Relaxed structures from a DFT study of the aqueous cleavage of the Ge-H bond of GeH(SiH3)2-H (a cluster model of SiGe) by water; 3 further explicit waters

They can include metastable forms and fragments. Learned potentials proposed many of the starting structures.

The reactants' complex (1 Ge, 16 H, 4 O and 2 Si atoms, singlet), relaxed in B3LYP-D4 in a continuum of water:
23
pbc="F F F"
Si 1.139 -2.621 0.296
Ge -0.654 -1.354 1.241
Si -2.568 -1.333 -0.191
H -1.052 -1.988 2.594
O -1.182 2.295 -0.564
O 0.839 2.758 1.253
O 0.517 0.698 -2.017
O 2.416 0.923 -0.052
H 2.383 -2.473 1.095
H 1.413 -2.185 -1.097
H 0.769 -4.062 0.267
H -0.196 0.088 1.531
H -3.618 -0.416 0.326
H -2.188 -0.895 -1.559
H -3.143 -2.701 -0.283
H -1.401 3.129 -1.005
H -0.173 1.243 -1.562
H -0.515 2.534 0.127
H 0.597 2.37 2.107
H 0.127 -0.185 -2.102
H 1.473 2.111 0.853
H 3.22 1.289 -0.449
H 1.796 0.775 -0.81

The products' complex (1 Ge, 16 H, 4 O and 2 Si atoms, singlet), relaxed in B3LYP-D4 in a continuum of water:
23
pbc="F F F"
Si 3.183 0.475 0.641
Ge 1.479 -0.916 -0.319
Si 0.173 0.121 -2.048
H 0.103 3.583 0.892
O -3.175 -0.114 0.205
O 0.334 -1.405 1.04
O -1.936 -2.563 0.069
O -1.125 0.802 1.796
H 2.56 1.679 1.247
H 4.14 0.901 -0.413
H 3.919 -0.271 1.695
H 2.043 -2.278 -0.777
H 1.06 0.496 -3.181
H -0.871 -0.814 -2.539
H -0.48 1.346 -1.522
H -2.789 -1.015 0.065
H -1.89 0.584 1.208
H -0.131 -0.603 1.387
H -1.065 -2.229 0.409
H -1.754 -2.862 -0.835
H -3.194 0.293 -0.674
H 0.148 3.191 0.239
H -0.731 1.601 1.413
